Relaxed structures from a DFT study of LiTaO3 (R3c); LiNbO3-type structure, in compression along [0001]

They can include metastable forms, forms that only their symmetry keeps from distorting, and reference structures, such as a clean host or a free molecule. Many lattices were held, and may come from another functional.

The crystal (LiTaO3), relaxed in r2SCAN with its compressive strain held at 0.8% and its other strains free:
{"group": "R3c", "cell": {"a": 5.149, "c": 13.687}, "sites": [["Li", "6a", 0, 0, 0.2212], ["O", "18b", 0.0107, 0.3805, 0.2679], ["Ta", "6a", 0, 0, 0.0041]]}

The crystal (LiTaO3), relaxed in r2SCAN with its compressive strain held at 2% and its other strains free:
{"group": "R3c", "cell": {"a": 5.167, "c": 13.522}, "sites": [["Li", "6a", 0, 0, 0.2778], ["O", "18b", 0.0471, 0.3442, 0.0657], ["Ta", "6a", 0, 0, 0.4961]]}

The crystal (LiTaO3), relaxed in r2SCAN with its compressive strain held at 4% and its other strains free:
{"group": "R3c", "cell": {"a": 5.199, "c": 13.246}, "sites": [["Li", "6a", 0, 0, 0.2761], ["O", "18b", 0.0473, 0.3446, 0.0662], ["Ta", "6a", 0, 0, 0.4964]]}

The crystal (LiTaO3), relaxed in r2SCAN with its compressive strain held at 6% and its other strains free:
{"group": "R3c", "cell": {"a": 5.232, "c": 12.97}, "sites": [["Li", "6a", 0, 0, 0.2738], ["O", "18b", 0.0475, 0.3449, 0.0667], ["Ta", "6a", 0, 0, 0.497]]}

The crystal (LiTaO3), relaxed in r2SCAN with its compressive strain held at 8% and its other strains free:
{"group": "R3c", "cell": {"a": 5.268, "c": 12.694}, "sites": [["Li", "6a", 0, 0, 0.2716], ["O", "18b", 0.0477, 0.3451, 0.0672], ["Ta", "6a", 0, 0, 0.4977]]}

The crystal (LiTaO3), relaxed in r2SCAN with its compressive strain held at 10% and its other strains free:
{"group": "R3c", "cell": {"a": 5.304, "c": 12.418}, "sites": [["Li", "6a", 0, 0, 0.2697], ["O", "18b", 0.0481, 0.3454, 0.0676], ["Ta", "6a", 0, 0, 0.4985]]}

The crystal (LiTaO3), relaxed in r2SCAN with its compressive strain held at 12% and its other strains free:
{"group": "R3c", "cell": {"a": 5.339, "c": 12.142}, "sites": [["Li", "6a", 0, 0, 0.2684], ["O", "18b", 0.0486, 0.3461, 0.0678], ["Ta", "6a", 0, 0, 0.4993]]}

The crystal (LiTaO3), relaxed in r2SCAN with its compressive strain held at 14% and its other strains free:
{"group": "R3c", "cell": {"a": 5.372, "c": 11.866}, "sites": [["Li", "6a", 0, 0, 0.268], ["O", "18b", 0.0491, 0.3473, 0.0675], ["Ta", "6a", 0, 0, 0.0004]]}

The crystal (LiTaO3), relaxed in r2SCAN with its compressive strain held at 16% and its other strains free:
{"group": "R3c", "cell": {"a": 5.403, "c": 11.59}, "sites": [["Li", "6a", 0, 0, 0.2676], ["O", "18b", 0.0497, 0.3488, 0.0673], ["Ta", "6a", 0, 0, 0.0016]]}

The crystal (LiTaO3), relaxed in r2SCAN with its compressive strain held at 18% and its other strains free:
{"group": "R3c", "cell": {"a": 5.433, "c": 11.314}, "sites": [["Li", "6a", 0, 0, 0.2679], ["O", "18b", 0.0503, 0.3509, 0.0666], ["Ta", "6a", 0, 0, 0.0032]]}

The crystal (LiTaO3), relaxed in r2SCAN with its compressive strain held at 20% and its other strains free:
{"group": "R3c", "cell": {"a": 5.455, "c": 11.038}, "sites": [["Li", "6a", 0, 0, 0.269], ["O", "18b", 0.0508, 0.3539, 0.0655], ["Ta", "6a", 0, 0, 0.0055]]}

The crystal (LiTaO3), relaxed in r2SCAN with its compressive strain held at 22% and its other strains free:
{"group": "R3c", "cell": {"a": 5.462, "c": 10.762}, "sites": [["Li", "6a", 0, 0, 0.2711], ["O", "18b", 0.05, 0.3577, 0.0637], ["Ta", "6a", 0, 0, 0.0088]]}

The crystal (LiTaO3), relaxed in r2SCAN with its compressive strain held at 24% and its other strains free:
{"group": "R3c", "cell": {"a": 5.45, "c": 10.486}, "sites": [["Li", "6a", 0, 0, 0.2743], ["O", "18b", 0.0476, 0.3623, 0.0612], ["Ta", "6a", 0, 0, 0.0131]]}

The crystal (LiTaO3), relaxed in r2SCAN with its compressive strain held at 26% and its other strains free:
{"group": "R3c", "cell": {"a": 5.45, "c": 10.21}, "sites": [["Li", "6a", 0, 0, 0.276], ["O", "18b", 0.044, 0.365, 0.0593], ["Ta", "6a", 0, 0, 0.017]]}

The crystal (LiTaO3), relaxed in r2SCAN with its compressive strain held at 28% and its other strains free:
{"group": "R3c", "cell": {"a": 5.436, "c": 9.934}, "sites": [["Li", "6a", 0, 0, 0.2784], ["O", "18b", 0.039, 0.3681, 0.0571], ["Ta", "6a", 0, 0, 0.0213]]}

The crystal (LiTaO3), relaxed in r2SCAN with its compressive strain held at 30% and its other strains free:
{"group": "R3c", "cell": {"a": 5.423, "c": 9.658}, "sites": [["Li", "6a", 0, 0, 0.2808], ["O", "18b", 0.0045, 0.3019, 0.3879], ["Ta", "6a", 0, 0, 0.0265]]}

The crystal (LiTaO3), relaxed in r2SCAN with its compressive strain held at 29% and its other strains free:
{"group": "R3c", "cell": {"a": 5.427, "c": 9.796}, "sites": [["Li", "6a", 0, 0, 0.2799], ["O", "18b", 0.0006, 0.2984, 0.389], ["Ta", "6a", 0, 0, 0.0242]]}

The crystal (LiTaO3), relaxed in r2SCAN with its compressive strain held at 28.5% and its other strains free:
{"group": "R3c", "cell": {"a": 5.43, "c": 9.865}, "sites": [["Li", "6a", 0, 0, 0.2793], ["O", "18b", 0.0366, 0.3684, 0.0562], ["Ta", "6a", 0, 0, 0.023]]}

The crystal (LiTaO3), relaxed in r2SCAN with its compressive strain held at 29.5% and its other strains free:
{"group": "R3c", "cell": {"a": 5.423, "c": 9.727}, "sites": [["Li", "6a", 0, 0, 0.2807], ["O", "18b", 0.0029, 0.3005, 0.3882], ["Ta", "6a", 0, 0, 0.0257]]}

The crystal (LiTaO3), relaxed in PBEsol with its compressive strain held at 0.8% and its other strains free:
{"group": "R3c", "cell": {"a": 5.155, "c": 13.666}, "sites": [["Li", "6a", 0, 0, 0.2784], ["O", "18b", 0.0483, 0.3441, 0.0657], ["Ta", "6a", 0, 0, 0.4957]]}

The crystal (LiTaO3), relaxed in PBEsol with its compressive strain held at 2% and its other strains free:
{"group": "R3c", "cell": {"a": 5.174, "c": 13.501}, "sites": [["Li", "6a", 0, 0, 0.2772], ["O", "18b", 0.0482, 0.3443, 0.066], ["Ta", "6a", 0, 0, 0.4959]]}

The crystal (LiTaO3), relaxed in PBEsol with its compressive strain held at 4% and its other strains free:
{"group": "R3c", "cell": {"a": 5.206, "c": 13.225}, "sites": [["Li", "6a", 0, 0, 0.2247], ["O", "18b", 0.0113, 0.3816, 0.2669], ["Ta", "6a", 0, 0, 0.0037]]}

The crystal (LiTaO3), relaxed in PBEsol with its compressive strain held at 6% and its other strains free:
{"group": "R3c", "cell": {"a": 5.24, "c": 12.95}, "sites": [["Li", "6a", 0, 0, 0.2735], ["O", "18b", 0.0487, 0.3451, 0.0669], ["Ta", "6a", 0, 0, 0.4969]]}

The crystal (LiTaO3), relaxed in PBEsol with its compressive strain held at 8% and its other strains free:
{"group": "R3c", "cell": {"a": 5.274, "c": 12.674}, "sites": [["Li", "6a", 0, 0, 0.2714], ["O", "18b", 0.0486, 0.3454, 0.0673], ["Ta", "6a", 0, 0, 0.4977]]}

The crystal (LiTaO3), relaxed in PBEsol with its compressive strain held at 10% and its other strains free:
{"group": "R3c", "cell": {"a": 5.308, "c": 12.399}, "sites": [["Li", "6a", 0, 0, 0.2696], ["O", "18b", 0.0489, 0.3459, 0.0676], ["Ta", "6a", 0, 0, 0.4986]]}

The crystal (LiTaO3), relaxed in PBEsol with its compressive strain held at 12% and its other strains free:
{"group": "R3c", "cell": {"a": 5.343, "c": 12.123}, "sites": [["Li", "6a", 0, 0, 0.2683], ["O", "18b", 0.0493, 0.3467, 0.0677], ["Ta", "6a", 0, 0, 0.4995]]}

The crystal (LiTaO3), relaxed in PBEsol with its compressive strain held at 14% and its other strains free:
{"group": "R3c", "cell": {"a": 5.375, "c": 11.848}, "sites": [["Li", "6a", 0, 0, 0.2677], ["O", "18b", 0.0497, 0.3479, 0.0675], ["Ta", "6a", 0, 0, 0.0007]]}

The crystal (LiTaO3), relaxed in PBEsol with its compressive strain held at 16% and its other strains free:
{"group": "R3c", "cell": {"a": 5.406, "c": 11.572}, "sites": [["Li", "6a", 0, 0, 0.2673], ["O", "18b", 0.0502, 0.3494, 0.0673], ["Ta", "6a", 0, 0, 0.002]]}

The crystal (LiTaO3), relaxed in PBEsol with its compressive strain held at 18% and its other strains free:
{"group": "R3c", "cell": {"a": 5.422, "c": 11.297}, "sites": [["Li", "6a", 0, 0, 0.2696], ["O", "18b", 0.0508, 0.3534, 0.0656], ["Ta", "6a", 0, 0, 0.0046]]}

The crystal (LiTaO3), relaxed in PBEsol with its compressive strain held at 20% and its other strains free:
{"group": "R3c", "cell": {"a": 5.444, "c": 11.021}, "sites": [["Li", "6a", 0, 0, 0.2708], ["O", "18b", 0.0515, 0.3565, 0.0644], ["Ta", "6a", 0, 0, 0.0071]]}

The crystal (LiTaO3), relaxed in PBEsol with its compressive strain held at 22% and its other strains free:
{"group": "R3c", "cell": {"a": 5.451, "c": 10.746}, "sites": [["Li", "6a", 0, 0, 0.2725], ["O", "18b", 0.0503, 0.3599, 0.0628], ["Ta", "6a", 0, 0, 0.0101]]}

The crystal (LiTaO3), relaxed in PBEsol with its compressive strain held at 24% and its other strains free:
{"group": "R3c", "cell": {"a": 5.45, "c": 10.47}, "sites": [["Li", "6a", 0, 0, 0.2742], ["O", "18b", 0.0483, 0.3637, 0.061], ["Ta", "6a", 0, 0, 0.0136]]}

The crystal (LiTaO3), relaxed in PBEsol with its compressive strain held at 26% and its other strains free:
{"group": "R3c", "cell": {"a": 5.441, "c": 10.195}, "sites": [["Li", "6a", 0, 0, 0.2757], ["O", "18b", 0.0439, 0.3665, 0.0594], ["Ta", "6a", 0, 0, 0.0171]]}

The crystal (LiTaO3), relaxed in PBEsol with its compressive strain held at 28% and its other strains free:
{"group": "R3c", "cell": {"a": 5.429, "c": 9.919}, "sites": [["Li", "6a", 0, 0, 0.2784], ["O", "18b", 0.0382, 0.369, 0.0569], ["Ta", "6a", 0, 0, 0.0219]]}

The crystal (LiTaO3), relaxed in PBEsol with its compressive strain held at 30% and its other strains free:
{"group": "R3c", "cell": {"a": 5.411, "c": 9.644}, "sites": [["Li", "6a", 0, 0, 0.2822], ["O", "18b", 0.0071, 0.3041, 0.387], ["Ta", "6a", 0, 0, 0.0278]]}

The crystal (LiTaO3), relaxed in RPBE with its compressive strain held at 0.8% and its other strains free:
{"group": "R3c", "cell": {"a": 5.259, "c": 13.931}, "sites": [["Li", "6a", 0, 0, 0.2785], ["O", "18b", 0.0533, 0.3418, 0.0652], ["Ta", "6a", 0, 0, 0.4968]]}

The crystal (LiTaO3), relaxed in RPBE with its compressive strain held at 2% and its other strains free:
{"group": "R3c", "cell": {"a": 5.276, "c": 13.763}, "sites": [["Li", "6a", 0, 0, 0.2773], ["O", "18b", 0.0533, 0.3419, 0.0656], ["Ta", "6a", 0, 0, 0.4968]]}

The crystal (LiTaO3), relaxed in RPBE with its compressive strain held at 4% and its other strains free:
{"group": "R3c", "cell": {"a": 5.305, "c": 13.482}, "sites": [["Li", "6a", 0, 0, 0.2752], ["O", "18b", 0.0533, 0.3422, 0.0663], ["Ta", "6a", 0, 0, 0.4969]]}

The crystal (LiTaO3), relaxed in RPBE with its compressive strain held at 6% and its other strains free:
{"group": "R3c", "cell": {"a": 5.338, "c": 13.201}, "sites": [["Li", "6a", 0, 0, 0.2726], ["O", "18b", 0.0532, 0.3423, 0.0671], ["Ta", "6a", 0, 0, 0.4972]]}

The crystal (LiTaO3), relaxed in RPBE with its compressive strain held at 8% and its other strains free:
{"group": "R3c", "cell": {"a": 5.371, "c": 12.92}, "sites": [["Li", "6a", 0, 0, 0.2705], ["O", "18b", 0.0534, 0.3424, 0.0677], ["Ta", "6a", 0, 0, 0.4975]]}

The crystal (LiTaO3), relaxed in RPBE with its compressive strain held at 10% and its other strains free:
{"group": "R3c", "cell": {"a": 5.408, "c": 12.639}, "sites": [["Li", "6a", 0, 0, 0.268], ["O", "18b", 0.0536, 0.3425, 0.0683], ["Ta", "6a", 0, 0, 0.4981]]}

The crystal (LiTaO3), relaxed in RPBE with its compressive strain held at 12% and its other strains free:
{"group": "R3c", "cell": {"a": 5.445, "c": 12.358}, "sites": [["Li", "6a", 0, 0, 0.266], ["O", "18b", 0.054, 0.3426, 0.0687], ["Ta", "6a", 0, 0, 0.4987]]}

The crystal (LiTaO3), relaxed in RPBE with its compressive strain held at 14% and its other strains free:
{"group": "R3c", "cell": {"a": 5.482, "c": 12.077}, "sites": [["Li", "6a", 0, 0, 0.2642], ["O", "18b", 0.0542, 0.3429, 0.0691], ["Ta", "6a", 0, 0, 0.4995]]}

The crystal (LiTaO3), relaxed in RPBE with its compressive strain held at 16% and its other strains free:
{"group": "R3c", "cell": {"a": 5.517, "c": 11.797}, "sites": [["Li", "6a", 0, 0, 0.2635], ["O", "18b", 0.0548, 0.3435, 0.0691], ["Ta", "6a", 0, 0, 0.0001]]}

The crystal (LiTaO3), relaxed in RPBE with its compressive strain held at 18% and its other strains free:
{"group": "R3c", "cell": {"a": 5.55, "c": 11.516}, "sites": [["Li", "6a", 0, 0, 0.2636], ["O", "18b", 0.0553, 0.3449, 0.0688], ["Ta", "6a", 0, 0, 0.001]]}

The crystal (LiTaO3), relaxed in RPBE with its compressive strain held at 20% and its other strains free:
{"group": "R3c", "cell": {"a": 5.584, "c": 11.235}, "sites": [["Li", "6a", 0, 0, 0.2634], ["O", "18b", 0.0559, 0.3464, 0.0685], ["Ta", "6a", 0, 0, 0.0023]]}

The crystal (LiTaO3), relaxed in RPBE with its compressive strain held at 22% and its other strains free:
{"group": "R3c", "cell": {"a": 5.598, "c": 10.954}, "sites": [["Li", "6a", 0, 0, 0.2665], ["O", "18b", 0.0563, 0.351, 0.0663], ["Ta", "6a", 0, 0, 0.0055]]}

The crystal (LiTaO3), relaxed in RPBE with its compressive strain held at 24% and its other strains free:
{"group": "R3c", "cell": {"a": 5.615, "c": 10.673}, "sites": [["Li", "6a", 0, 0, 0.2677], ["O", "18b", 0.0559, 0.3537, 0.065], ["Ta", "6a", 0, 0, 0.0083]]}

The crystal (LiTaO3), relaxed in RPBE with its compressive strain held at 26% and its other strains free:
{"group": "R3c", "cell": {"a": 5.618, "c": 10.392}, "sites": [["Li", "6a", 0, 0, 0.2711], ["O", "18b", 0.0544, 0.358, 0.0627], ["Ta", "6a", 0, 0, 0.0118]]}

The crystal (LiTaO3), relaxed in RPBE with its compressive strain held at 28% and its other strains free:
{"group": "R3c", "cell": {"a": 5.602, "c": 10.111}, "sites": [["Li", "6a", 0, 0, 0.2737], ["O", "18b", 0.0501, 0.3624, 0.0605], ["Ta", "6a", 0, 0, 0.0159]]}

The crystal (LiTaO3), relaxed in RPBE with its compressive strain held at 30% and its other strains free:
{"group": "R3c", "cell": {"a": 5.582, "c": 9.83}, "sites": [["Li", "6a", 0, 0, 0.2762], ["O", "18b", 0.0434, 0.3656, 0.0582], ["Ta", "6a", 0, 0, 0.0201]]}
